Relaxed surfaces of ZnSnIn2O6 (Ibca)

Miller indices refer to the conventional cell with roughly a = 9.9 Å, b = 9.9 Å, c = 9.9 Å. A slab's termination, or an adsorbate's site, needn't be the most stable one. Unless it was free, the lattice is the bulk crystal's, which may come from another functional.

A (111) slab (32 In, 96 O, 16 Sn and 16 Zn atoms), relaxed in r2SCAN+rVV10:
160
Lattice="14.0052 0 0 6.9554 12.2094 0 0 0 25.1034" pbc="T T F"
O 14.137 2.097 7.188
O 8.774 11.334 7.246
O 19.336 11.468 7.234
O 10.763 2.219 7.398
O 6.834 8.209 7.523
O 3.664 1.854 7.6
O 8.788 5.01 7.608
O 5.605 5.343 7.606
O 6.916 2.153 7.652
Zn 0.128 0.178 7.765
O 12.1 5.082 7.781
O 17.8 8.146 7.779
O 12.155 11.622 7.782
In 8.839 2.904 7.981
In 5.194 3.264 8.017
Sn 7.316 6.321 8.081
Sn 10.928 0.291 8.202
In 1.819 2.837 8.156
In 8.513 9.445 8.169
Zn 6.934 0.27 8.338
In 12.581 3.034 8.267
Zn 10.458 5.997 8.346
Zn 3.927 6.275 8.281
In 19.281 9.559 8.324
Sn 10.273 12.175 8.392
In 16.104 9.07 8.506
In 12.34 9.702 8.549
Sn 13.633 6.054 8.64
O 15.362 7.023 8.556
O 9.061 7.426 8.746
O 12.267 7.622 8.663
O 14.425 10.311 8.686
O 9.01 0.782 8.793
O 3.308 4.289 8.796
O 14.384 4.181 9.031
O 17.487 10.673 9.038
O 10.291 10.093 9.116
O 1.662 0.993 9.228
O 12.396 1.091 9.293
O 7.02 10.379 9.321
O 5.521 3.299 10.118
O 8.83 3.336 10.075
O 6.988 6.089 10.063
O 3.815 6.427 10.296
O 6.796 0.176 10.408
O 10.642 5.886 10.405
O 3.904 0.129 10.463
O 12.13 3.533 10.52
O 19.084 9.07 10.618
O 13.729 6.25 10.683
O 15.837 9.029 10.653
O 12.569 9.58 10.68
In 8.625 1.301 10.903
Sn 3.834 4.368 10.855
In 15.796 6.943 10.891
In 8.805 6.977 10.925
In 12.044 7.495 10.949
Sn 14.377 10.47 10.922
Zn 7.071 4.205 11.13
Zn 14.046 4.187 11.129
Zn 17.595 10.323 11.143
Zn 10.52 10.372 11.13
In 2.057 0.996 11.281
In 5.312 1.45 11.305
In 12.378 1.497 11.331
Sn 10.343 4.052 11.313
In 5.522 7.157 11.347
Sn 6.74 10.17 11.316
O 16.019 4.929 11.634
O 8.561 11.079 11.587
O 16.021 11.553 11.65
O 19.248 11.589 11.627
O 14.392 2.248 11.653
O 3.514 2.588 11.803
O 7.367 8.225 11.841
O 10.233 8.301 11.783
O 10.32 2.016 11.943
O 5.335 5.12 12.114
O 8.657 5.111 12.077
O 7.125 2.322 12.167
O 14.024 10.209 12.936
O 12.492 7.42 13.026
O 15.814 7.412 12.989
O 10.829 10.515 13.16
O 10.916 4.23 13.32
O 13.783 4.307 13.262
O 17.636 9.944 13.3
O 1.901 0.943 13.476
O 5.128 0.979 13.454
O 12.589 1.453 13.516
O 5.131 7.602 13.47
O 6.757 10.284 13.45
Sn 14.409 2.362 13.788
In 15.627 5.374 13.757
Sn 10.806 8.479 13.79
In 8.771 11.035 13.772
In 15.837 11.081 13.799
In 19.093 11.536 13.822
Zn 3.555 2.209 13.961
Zn 10.629 2.16 13.973
Zn 7.103 8.345 13.975
Zn 14.078 8.327 13.974
Sn 6.772 2.062 14.181
In 9.105 5.037 14.154
In 5.353 5.589 14.212
In 12.344 5.554 14.178
Sn 17.315 8.164 14.248
In 12.524 11.23 14.2
O 8.581 2.952 14.423
O 7.421 6.281 14.42
O 2.065 3.461 14.485
O 5.312 3.503 14.451
O 10.29 0.193 14.64
O 9.02 8.998 14.583
O 7.398 0.146 14.695
O 10.507 6.646 14.699
O 17.334 6.104 14.807
O 14.161 6.442 15.04
O 12.32 9.196 15.028
O 15.629 9.233 14.986
O 14.129 2.153 15.783
O 8.753 11.441 15.81
O 19.487 11.539 15.875
O 10.858 2.438 15.988
O 3.663 1.859 16.065
O 6.766 8.351 16.072
O 17.841 8.243 16.308
O 12.14 11.75 16.311
O 6.724 2.221 16.418
O 8.883 4.91 16.441
O 12.088 5.106 16.357
O 5.787 5.509 16.548
Sn 7.516 6.478 16.464
In 8.81 2.829 16.554
In 5.046 3.461 16.597
Sn 10.877 0.357 16.711
Zn 7.26 0.053 16.765
In 1.868 2.973 16.779
Zn 17.223 6.257 16.823
Zn 10.692 6.535 16.757
In 8.568 9.498 16.837
Sn 3.266 0.031 16.901
In 12.636 3.087 16.934
In 19.33 9.695 16.948
Sn 13.834 6.211 17.023
In 15.955 9.268 17.086
In 12.31 9.628 17.122
Zn 14.066 0.144 17.338
O 8.994 0.91 17.321
O 3.349 4.386 17.325
O 9.049 7.45 17.322
O 15.544 7.188 17.497
O 12.361 7.522 17.496
O 14.233 10.379 17.451
O 17.486 10.678 17.504
O 14.316 4.323 17.58
O 10.386 10.313 17.705
O 1.813 1.064 17.87
O 12.375 1.197 17.857
O 7.012 10.435 17.916
